Relaxed structures from a DFT study of the aqueous cleavage of the Ge-Si bond of GeH2(SiH3)-SiH3 (a cluster model of SiGe) by water; 3 further explicit waters

They can include metastable forms and fragments. Learned potentials proposed many of the starting structures.

The reactants' complex (1 Ge, 16 H, 4 O and 2 Si atoms, singlet), relaxed in B3LYP-D4 in a continuum of water:
23
pbc="F F F"
Si -2.041 0.108 -0.245
Ge -1.373 -1.789 1.049
Si -0.67 -1.141 3.24
O 0.567 1.132 -3.058
O 1.439 -1.08 -1.694
O 2.128 0.487 0.454
O 1.386 2.727 -0.971
H -3.332 0.627 0.28
H -2.225 -0.255 -1.674
H -1.029 1.188 -0.149
H -0.221 -2.545 0.35
H -2.56 -2.772 1.16
H 0.502 -0.229 3.14
H -1.763 -0.418 3.941
H -0.278 -2.319 4.057
H 0.851 0.274 -2.651
H 1.106 1.223 -3.858
H 0.763 -1.727 -1.441
H 1.845 1.342 0.043
H 1.579 0.393 1.247
H 1.668 -0.61 -0.853
H 0.595 3.15 -0.603
H 1.063 2.233 -1.766

The products' complex (1 Ge, 16 H, 4 O and 2 Si atoms, singlet), relaxed in B3LYP-D4 in a continuum of water:
23
pbc="F F F"
Si -0.1 1.528 1.103
Ge 1.953 0.406 0.577
Si -0.153 2.266 -2.885
O 1.625 -1.397 0.47
O 0.072 -2.177 2.611
O -2.125 -1.849 1
O -0.481 -1.893 -1.196
H 0.135 2.992 1.189
H -0.61 1.041 2.409
H -1.114 1.258 0.053
H 2.516 0.733 -0.816
H 3.04 0.606 1.655
H -1.57 2.687 -2.766
H 0.384 2.693 -4.201
H 0.642 2.889 -1.8
H -1.627 -1.874 0.145
H 1.156 -1.708 1.284
H -0.78 -2.063 2.12
H 0.064 -1.484 3.289
H -2.719 -2.614 0.972
H 0.339 -1.708 -0.668
H -0.583 -1.121 -1.773
H -0.065 0.789 -2.773

An intermediate (1 Ge, 16 H, 4 O and 2 Si atoms, singlet), relaxed in B3LYP-D4 in a continuum of water:
23
pbc="F F F"
Si 0.284 0.057 2.535
Ge -1.394 -1.231 1.406
Si 2.263 -1.065 -0.773
O -0.74 -0.814 -2.227
O 0.909 2.055 -1.298
O -1.986 -0.204 -0.092
O -1.377 2.25 0.12
H 1.099 -0.875 3.351
H -0.399 1.029 3.424
H 1.128 0.772 1.554
H -0.947 -2.517 0.705
H -2.711 -1.422 2.172
H 3.03 -2.16 -1.503
H 1.967 -1.833 0.509
H 3.465 -0.281 -0.263
H 0.207 -0.806 -1.886
H -0.898 -1.728 -2.515
H 1.194 1.105 -1.253
H 0.775 2.222 -2.245
H -1.524 -0.485 -0.975
H -1.818 0.814 -0.001
H -0.541 2.258 -0.423
H -1.988 2.859 -0.324
